Relaxed surfaces of Ni5GeB2O10 (Pnma)

Miller indices refer to the conventional cell with roughly a = 9.2 Å, b = 6.0 Å, c = 12.1 Å. A slab's termination, or an adsorbate's site, needn't be the most stable one. Unless it was free, the lattice is the bulk crystal's, which may come from another functional.

A (010) slab (16 B, 8 Ge, 40 Ni and 80 O atoms), relaxed in r2SCAN+U:
144
Lattice="9.1921 0 0 0 12.1435 0 0 0 25.9176" pbc="T T F"
O 5.486 8.067 6.79
O 0.947 10.27 7.077
Ni 0.102 11.911 7.142
Ni 4.499 9.564 7.154
O 7.976 7.085 7.293
Ni 9.028 8.697 7.262
O 3.42 11.176 7.251
Ge 6.391 7.31 8.052
O 7.674 11.89 8.127
O 5.907 5.547 8.335
O 1.342 0.53 8.403
B 2.096 1.759 8.439
B 6.684 4.384 8.438
B 2.43 7.627 8.445
O 1.059 7.676 8.434
B 7.048 10.634 8.366
O 3.442 1.695 8.533
O 1.408 2.935 8.457
O 5.995 3.196 8.507
O 8.039 4.403 8.535
O 3.111 6.467 8.468
O 3.077 8.887 8.479
O 7.758 9.498 8.511
Ge 2.192 10.627 8.452
O 5.687 10.612 8.451
Ni 4.483 0.054 8.569
Ni 6.92 1.548 8.643
Ni 2.324 4.661 8.637
Ni 9.023 6.084 8.638
O 5.618 7.766 9.664
O 0.986 10.424 9.828
Ni 4.58 2.648 9.928
Ni 9.177 3.443 9.93
Ni 4.575 6.028 9.87
Ni 4.606 9.452 9.946
O 3.451 11.128 9.895
Ni 0.038 0.051 9.995
Ni 9.121 8.733 10.019
O 5.712 0.93 10.097
O 8.175 1.734 10.11
O 3.556 4.312 10.105
O 1.11 5.125 10.144
O 8.168 7.03 10.086
O 6.045 3.126 11.448
B 6.69 4.37 11.444
O 5.938 5.517 11.409
Ni 6.778 7.445 11.378
O 3.267 8.893 11.448
O 5.702 10.41 11.433
O 7.762 11.677 11.429
O 1.353 0.521 11.465
Ge 6.979 1.391 11.519
B 2.093 1.681 11.46
O 3.455 1.672 11.453
O 1.445 2.914 11.469
O 8.052 4.363 11.492
Ge 2.385 4.671 11.505
Ni 9.138 6.103 11.518
O 3.179 6.515 11.458
B 2.511 7.748 11.473
O 1.146 7.81 11.51
O 7.807 9.3 11.519
B 7.076 10.449 11.459
Ni 2.197 10.723 11.457
Ni 4.519 12.1 11.458
O 5.705 0.919 12.794
O 8.169 1.718 12.883
Ni 4.603 2.638 12.919
Ni 9.191 3.403 12.946
O 3.58 4.319 12.86
O 1.124 5.104 12.858
Ni 4.606 6.053 12.931
O 5.619 7.789 13.035
Ni 9.186 8.71 12.999
Ni 4.598 9.475 12.973
Ni 9.183 12.124 12.988
O 8.083 6.991 13.124
O 1.016 10.391 13.058
O 3.472 11.176 13.06
Ni 4.651 0.031 14.401
B 2.086 1.677 14.446
O 3.45 1.738 14.408
O 5.982 3.228 14.4
Ge 6.81 7.463 14.399
O 3.152 8.986 14.449
O 5.736 10.435 14.426
Ge 2.212 10.743 14.414
O 1.417 0.443 14.46
Ni 7.011 1.373 14.54
O 1.33 2.822 14.471
O 8.087 4.338 14.485
B 6.713 4.377 14.46
Ni 2.4 4.651 14.462
O 6.027 5.605 14.489
Ni 0.077 6.028 14.46
O 3.244 6.593 14.454
O 1.141 7.744 14.465
B 2.504 7.753 14.459
O 7.744 9.198 14.47
B 7.099 10.442 14.475
O 7.851 11.589 14.51
O 5.621 0.959 15.833
O 8.077 7.002 15.822
O 5.614 7.806 15.809
O 1.041 10.383 15.814
O 3.487 11.197 15.775
Ni 4.667 2.661 15.899
Ni 4.559 6.123 15.924
Ni 9.183 3.381 15.972
O 1.146 5.057 16.024
Ni 0.016 8.719 15.99
Ni 4.612 9.514 15.989
Ni 0.022 12.1 16.049
O 3.61 4.352 16.091
O 8.171 1.695 16.255
Ni 4.766 0.013 17.28
Ni 0.113 6.126 17.35
Ni 6.869 7.62 17.276
Ni 2.272 10.733 17.282
O 1.52 2.815 17.44
O 6.03 3.427 17.408
O 1.155 7.767 17.386
O 7.794 9.268 17.412
O 5.75 10.475 17.383
O 1.486 0.396 17.451
B 2.167 1.555 17.473
O 3.538 1.605 17.484
O 8.102 4.54 17.467
Ge 2.405 4.556 17.467
O 3.255 6.602 17.516
B 2.501 7.831 17.479
O 3.188 9.007 17.462
B 7.105 10.456 17.481
B 6.741 4.563 17.553
O 7.882 11.619 17.584
O 6.115 5.818 17.792
Ge 7.398 1.238 17.867
O 5.812 1.014 18.625
Ni 4.761 2.626 18.656
O 1.176 5.105 18.667
Ni 0.098 3.493 18.764
O 3.65 4.198 18.842
Ni 4.494 5.84 18.777
O 8.303 1.996 19.128

A (010) slab (16 B, 8 Ge, 40 Ni and 80 O atoms), relaxed in r2SCAN+U with the first 72 atoms held:
144
Lattice="9.1921 0 0 0 12.1435 0 0 0 24.5654" pbc="T T F"
O 8.082 7.019 9.974
O 5.623 7.81 10.004
O 1.027 10.405 10.004
O 3.486 11.197 9.974
Ni 0 0 10.114
Ni 4.603 2.657 10.133
Ni 0.007 3.415 10.133
Ni 4.596 6.072 10.114
Ni 9.185 8.729 10.096
Ni 4.589 9.487 10.096
O 8.165 1.738 10.225
O 3.569 4.334 10.225
O 5.706 0.947 10.255
O 1.11 5.125 10.255
O 1.352 0.532 11.607
Ge 6.986 1.388 11.607
B 2.088 1.686 11.607
O 3.453 1.684 11.607
O 1.446 2.924 11.607
O 6.043 3.148 11.607
B 6.684 4.386 11.607
O 8.049 4.388 11.607
Ge 2.389 4.684 11.607
O 5.948 5.54 11.607
Ni 9.12 6.104 11.607
O 3.16 6.538 11.607
Ni 6.802 7.459 11.607
O 1.105 7.799 11.607
B 2.48 7.764 11.607
O 3.221 8.916 11.607
O 7.817 9.3 11.607
O 5.701 10.417 11.607
B 7.076 10.452 11.607
Ni 2.206 10.756 11.607
O 7.756 11.677 11.607
Ni 4.524 12.112 11.607
O 5.706 0.947 12.959
O 8.165 1.738 12.989
O 3.569 4.334 12.989
O 1.11 5.125 12.959
Ni 0 0 13.099
Ni 4.603 2.657 13.081
Ni 0.007 3.415 13.081
Ni 4.596 6.072 13.099
Ni 9.185 8.729 13.117
Ni 4.589 9.487 13.117
O 8.082 7.019 13.239
O 5.623 7.81 13.209
O 1.027 10.405 13.209
O 3.486 11.197 13.239
Ni 4.668 0.032 14.591
O 1.436 0.467 14.591
Ni 6.986 1.387 14.591
B 2.116 1.692 14.591
O 3.491 1.727 14.591
O 1.375 2.844 14.591
O 5.971 3.228 14.591
O 8.087 4.345 14.591
B 6.712 4.38 14.591
Ni 2.39 4.684 14.591
O 6.032 5.605 14.591
Ni 0.072 6.04 14.591
O 3.244 6.603 14.591
Ge 6.803 7.46 14.591
O 1.143 7.755 14.591
B 2.508 7.758 14.591
O 3.15 8.996 14.591
O 7.746 9.219 14.591
O 5.739 10.46 14.591
B 7.104 10.457 14.591
Ge 2.207 10.755 14.591
O 7.84 11.612 14.591
O 8.352 1.732 7.162
O 3.756 4.339 7.163
Ni 9.172 0.022 7.26
O 5.669 1.085 7.282
Ni 4.659 2.708 7.305
Ni 0.064 3.363 7.307
O 1.073 4.986 7.283
Ni 4.576 6.049 7.259
O 8.076 7.109 7.328
O 5.476 7.802 7.251
Ni 9.136 8.74 7.327
Ni 4.54 9.475 7.327
O 0.88 10.413 7.251
O 3.48 11.106 7.328
Ni 4.637 0.037 8.561
O 1.44 0.459 8.602
Ni 7.007 1.43 8.59
B 2.123 1.674 8.64
O 3.481 1.721 8.641
B 6.719 4.398 8.639
O 8.077 4.35 8.641
Ni 2.411 4.641 8.591
O 6.036 5.612 8.602
Ni 0.04 6.034 8.561
O 3.203 6.559 8.626
Ge 6.782 7.475 8.553
O 1.128 7.737 8.596
B 2.484 7.721 8.611
O 3.119 8.948 8.636
O 7.715 9.267 8.636
O 5.725 10.478 8.596
B 7.08 10.494 8.611
Ge 2.186 10.74 8.553
O 7.799 11.656 8.626
O 1.412 2.838 8.706
O 6.007 3.234 8.705
O 8.076 7.014 15.958
O 5.605 7.821 15.967
O 1.009 10.395 15.967
O 3.48 11.201 15.958
O 5.698 0.96 16.171
O 8.234 1.723 16.208
Ni 4.633 2.679 16.199
Ni 0.037 3.393 16.199
O 3.638 4.349 16.208
O 1.102 5.112 16.171
Ni 4.617 6.091 16.185
Ni 9.145 8.739 16.168
Ni 4.549 9.477 16.168
Ni 0.021 12.124 16.185
Ge 6.98 1.401 17.449
Ge 2.384 4.671 17.449
O 1.565 2.842 17.5
O 6.161 3.229 17.501
Ni 9.154 6.094 17.464
O 3.114 6.556 17.547
Ni 6.794 7.494 17.456
O 3.027 8.947 17.524
O 7.623 9.268 17.525
Ni 2.198 10.722 17.456
O 7.71 11.659 17.546
Ni 4.558 12.122 17.464
O 1.487 0.425 17.611
B 2.21 1.598 17.619
B 6.805 4.473 17.619
O 6.083 5.646 17.609
O 0.992 7.701 17.633
B 2.37 7.74 17.592
O 5.587 10.513 17.632
B 6.966 10.474 17.592
O 3.58 1.601 17.671
O 8.176 4.471 17.67

A (001) slab (8 B, 4 Ge, 20 Ni and 40 O atoms), relaxed in r2SCAN+U:
72
Lattice="5.9688 0 0 0 9.1921 0 0 0 26.1871" pbc="T T F"
Ni 4.468 0.11 7.227
Ni 2.981 4.167 7.413
O 4.404 2.961 7.502
O 1.54 3.064 7.533
O 3.2 7.976 7.833
O 5.779 8.03 7.829
Ni 1.466 6.905 8.389
Ge 4.515 6.834 8.558
B 4.477 2.441 8.725
B 1.492 2.461 8.74
O 3.086 5.626 8.665
O 5.877 5.703 8.746
O 1.479 1.093 8.87
O 4.505 1.06 8.861
Ni 0.049 0.008 9.687
Ni 2.943 0.017 9.676
O 4.472 3.147 9.933
O 1.494 3.245 9.918
O 1.507 7.801 10.221
O 4.452 7.774 10.19
Ni 2.985 4.569 10.43
Ni 5.964 4.579 10.386
O 3.097 1.03 11.372
O 5.858 1.024 11.38
O 1.498 5.695 11.354
O 4.459 5.741 11.382
B 1.498 7.064 11.389
B 4.464 7.1 11.425
Ni 1.49 2.221 11.696
Ge 4.48 2.21 11.71
O 5.82 3.495 12.147
O 3.128 3.489 12.161
O 1.491 7.756 12.6
O 4.476 7.83 12.572
Ni 2.984 0.002 13.091
Ni 1.489 4.521 13.073
Ni 4.474 4.671 13.114
Ni -0.001 9.19 13.097
O 1.491 1.362 13.615
O 4.476 1.436 13.587
O 0.144 5.703 14.026
O 2.836 5.697 14.04
Ge 1.496 6.982 14.477
Ni 4.475 6.971 14.491
B 1.48 2.092 14.762
B 4.482 2.128 14.798
O 1.475 3.451 14.805
O 4.483 3.497 14.833
O 0.113 8.162 14.815
O 2.873 8.168 14.807
Ni 0 4.623 15.757
Ni 2.979 4.613 15.801
O 1.468 1.418 15.997
O 4.491 1.391 15.966
O 4.478 5.947 16.269
O 1.488 6.045 16.254
Ni 3.033 9.184 16.5
Ni 5.928 9.175 16.511
O 1.521 8.132 17.326
O 4.464 8.099 17.317
O 2.893 3.489 17.441
B 4.476 6.731 17.447
O 0.102 3.566 17.522
B 1.492 6.751 17.462
Ge 1.53 2.358 17.629
Ni 4.451 2.288 17.798
O 0.215 1.216 18.354
O 2.794 1.162 18.358
O 4.525 6.128 18.654
O 1.42 6.231 18.685
Ni 5.966 5.025 18.774
Ni 1.484 9.083 18.96
